Relaxed structures: F-43m NdPdBi(110) on F-43m ZnS(110)

2 cells of NdPdBi(110) on 3 of ZnS(110), with [001] along [1-1-2]; the film is strained by −3.2% and −3.2% in the plane and +3.2% along its normal. The learned potential PET-MAD placed the film on the substrate, for up to three pairs of terminations. DFT then relaxed up to 6 Å on each side of the interface, with the rest of the substrate held and the rest of the film rigid, and the same atoms of each slab alone.

The interface (20 Bi, 20 Nd, 20 Pd, 30 S and 30 Zn atoms), relaxed in r2SCAN+rVV10:
120
Lattice="3.7975 5.3705 0 -7.595 5.3705 0 0 0 56" pbc="T T F"
S -3.799 4.121 6.855
S -0.002 4.121 6.855
S -3.799 9.491 6.855
Zn -1.902 3.067 7.42
Zn 1.896 3.067 7.42
Zn -1.902 8.438 7.42
Zn -3.796 5.366 8.795
Zn 0.002 5.366 8.795
Zn -3.796 10.737 8.795
S -1.898 1.343 8.896
S -5.695 6.714 8.896
S -1.898 6.714 8.896
Zn -1.898 2.696 10.803
Zn 1.9 2.696 10.803
S -3.796 4.047 10.753
S 0.001 4.047 10.753
Zn -1.898 8.066 10.803
S -3.796 9.418 10.753
Zn 0 0 12.673
S -1.899 1.343 12.673
Zn -3.798 5.37 12.673
Zn 0 5.37 12.673
S -5.696 6.713 12.673
S -1.899 6.713 12.673
Zn -1.899 2.685 14.572
Zn 1.899 2.685 14.572
S -3.797 4.028 14.572
S 0 4.028 14.572
Zn -1.899 8.056 14.572
S -3.798 9.398 14.572
Zn 0 0 16.471
S -1.899 1.343 16.471
Zn -3.798 5.37 16.471
Zn 0 5.37 16.471
S -5.696 6.713 16.471
S -1.899 6.713 16.471
Zn -1.899 2.685 18.369
Zn 1.899 2.685 18.369
S -3.797 4.028 18.369
S 0 4.028 18.369
Zn -1.899 8.056 18.369
S -3.798 9.398 18.369
S -5.703 6.722 20.248
S -1.855 1.369 20.274
Zn -3.836 5.335 20.253
Zn 0.011 5.426 20.266
S -1.951 6.691 20.289
Zn -3.784 10.722 20.293
Zn 1.834 2.829 22.043
S -3.87 3.816 22.06
Zn -1.761 2.744 22.156
S 0.039 4.228 22.246
S -3.804 9.409 22.231
Zn -2.018 7.898 22.305
Zn -3.939 5.535 23.459
S -5.765 6.736 23.827
Zn -0.09 0.072 24.105
S -1.742 1.714 24.173
S -2.064 6.453 24.212
Zn 0.366 5.443 24.35
Nd -1.996 4.118 26.306
Pd -2.935 6.932 26.596
Nd -5.825 7.035 26.562
Bi -3.884 9.664 26.6
Pd 0.828 4.375 26.674
Bi -0.146 7.036 26.865
Bi -3.838 5.661 28.984
Pd -2.894 3.033 29.122
Bi -0.088 3.034 29.07
Pd -6.684 5.735 29.078
Nd 1.839 5.654 29.096
Nd -2.039 8.358 29.078
Nd -1.977 4.341 31.543
Pd 0.894 4.37 31.546
Nd -5.774 7.026 31.543
Pd -2.903 7.056 31.546
Bi -0.05 7.065 31.544
Bi -3.848 9.75 31.544
Pd -2.903 3.028 34.026
Bi -0.05 3.037 34.024
Pd -6.701 5.713 34.026
Bi -3.848 5.722 34.024
Nd 1.821 5.684 34.024
Nd -1.977 8.369 34.024
Nd -1.977 4.341 36.504
Pd 0.894 4.37 36.507
Nd -5.774 7.026 36.504
Pd -2.903 7.056 36.507
Bi -0.05 7.065 36.505
Bi -3.848 9.75 36.505
Pd -2.903 3.028 38.987
Bi -0.05 3.037 38.985
Pd -6.701 5.713 38.987
Bi -3.848 5.722 38.985
Nd 1.821 5.684 38.984
Nd -1.977 8.369 38.984
Nd -1.977 4.341 41.465
Pd 0.894 4.37 41.468
Nd -5.774 7.026 41.465
Pd -2.903 7.056 41.468
Bi -0.05 7.065 41.465
Bi -3.848 9.75 41.465
Pd -2.903 3.028 43.948
Bi -0.05 3.037 43.946
Pd -6.701 5.713 43.948
Bi -3.848 5.722 43.946
Nd 1.821 5.684 43.945
Nd -1.977 8.369 43.945
Bi -0.065 7.043 46.434
Bi -3.862 9.728 46.434
Nd -1.977 4.339 46.476
Pd 0.904 4.382 46.48
Nd -5.774 7.024 46.476
Pd -2.894 7.067 46.48
Pd -2.889 3.036 48.747
Pd -6.686 5.722 48.747
Nd 1.824 5.689 48.97
Nd -1.974 8.374 48.97
Bi -0.035 3.048 49.057
Bi -3.832 5.734 49.057

The strained slab of F-43m NdPdBi(110) alone (20 Bi, 20 Nd and 20 Pd atoms), relaxed in r2SCAN+rVV10:
60
Lattice="3.7975 5.3705 0 -7.595 5.3705 0 0 0 35.84" pbc="T T F"
Bi -0.043 7.139 6.614
Bi -3.84 9.824 6.614
Nd -1.977 4.403 6.841
Nd -5.775 7.088 6.841
Pd 0.89 4.43 6.971
Pd -2.908 7.116 6.971
Pd -2.909 3.086 9.23
Nd 1.795 5.711 9.233
Pd -6.706 5.772 9.231
Nd -2.002 8.396 9.233
Bi -0.088 3.047 9.262
Bi -3.886 5.733 9.262
Nd -1.998 4.376 11.717
Pd 0.873 4.405 11.72
Nd -5.795 7.061 11.717
Pd -2.924 7.09 11.72
Bi -0.071 7.1 11.717
Bi -3.869 9.785 11.717
Pd -2.924 3.063 14.2
Bi -0.071 3.072 14.198
Pd -6.722 5.748 14.2
Nd 1.8 5.718 14.197
Bi -3.869 5.757 14.198
Nd -1.998 8.403 14.197
Nd -1.998 4.376 16.678
Pd 0.873 4.405 16.681
Nd -5.795 7.061 16.678
Pd -2.924 7.09 16.681
Bi -0.071 7.1 16.678
Bi -3.869 9.785 16.678
Pd -2.924 3.063 19.161
Bi -0.071 3.072 19.159
Pd -6.722 5.748 19.161
Nd 1.8 5.718 19.158
Bi -3.869 5.757 19.159
Nd -1.998 8.403 19.158
Nd -1.998 4.376 21.639
Pd 0.873 4.405 21.641
Nd -5.795 7.061 21.639
Pd -2.924 7.09 21.641
Bi -0.071 7.1 21.639
Bi -3.869 9.785 21.639
Pd -2.924 3.063 24.122
Bi -0.071 3.072 24.12
Pd -6.722 5.748 24.122
Nd 1.8 5.718 24.119
Bi -3.869 5.757 24.12
Nd -1.998 8.403 24.119
Bi -0.085 7.078 26.608
Bi -3.883 9.763 26.608
Nd -1.997 4.374 26.65
Pd 0.883 4.416 26.655
Nd -5.795 7.059 26.65
Pd -2.915 7.102 26.655
Pd -2.91 3.071 28.921
Pd -6.707 5.756 28.921
Nd 1.803 5.723 29.144
Nd -1.994 8.409 29.144
Bi -0.056 3.083 29.231
Bi -3.853 5.768 29.231
